Relaxed structures from a DFT study of the gas-phase addition WO2Cl2 + HCHO → W(HCOO)(OH)Cl2

They can include metastable forms and fragments. Learned potentials proposed many of the starting structures.

A free molecule (1 C, 2 Cl, 2 H, 3 O and 1 W atoms, triplet), relaxed in ωB97X-D3(BJ):
9
pbc="F F F"
W 0.176 0.838 0.071
Cl -0.438 2.815 1.035
Cl 2.409 0.912 0.461
O -0.4 1.069 -1.694
H -0.223 0.374 -2.346
O 0.299 -1.371 -0.406
C -0.385 -1.558 0.619
H -0.681 -2.561 0.969
O -0.757 -0.518 1.29

A free molecule (1 C, 2 Cl, 2 H, 3 O and 1 W atoms, singlet), relaxed in ωB97X-D3(BJ):
9
pbc="F F F"
W 0.046 0.856 -0.101
Cl -0.644 2.93 0.538
Cl 2.289 1.088 0.158
O -0.721 0.742 -1.8
H -0.556 -0.027 -2.363
O -0.471 -0.358 1.475
C -0.099 -1.452 0.903
H -0.19 -2.407 1.448
O 0.347 -1.373 -0.259

An intermediate (1 C, 2 Cl, 2 H, 3 O and 1 W atoms, singlet), relaxed in ωB97X-D3(BJ):
9
pbc="F F F"
W -0.214 0.773 0.623
Cl -1.723 2.299 -0.098
Cl -1.235 0.274 2.581
O 1.154 1.652 1.034
O 0.323 -1.073 0.516
C 0.435 -1.082 -0.896
H -0.223 -1.844 -1.346
H 1.484 -1.228 -1.203
O -0.001 0.228 -1.212

The reactants' complex (1 C, 2 Cl, 2 H, 3 O and 1 W atoms, singlet), relaxed in ωB97X-D3(BJ):
9
pbc="F F F"
W 0.941 -0.895 0.56
Cl 0.596 0.292 2.471
Cl -0.482 -2.508 -0.184
O 1.506 0.085 -0.704
O 2.281 -1.822 0.995
C -1.209 1.226 -0.8
H -0.319 1.469 -1.416
H -2.156 1.772 -0.989
O -1.158 0.381 0.067
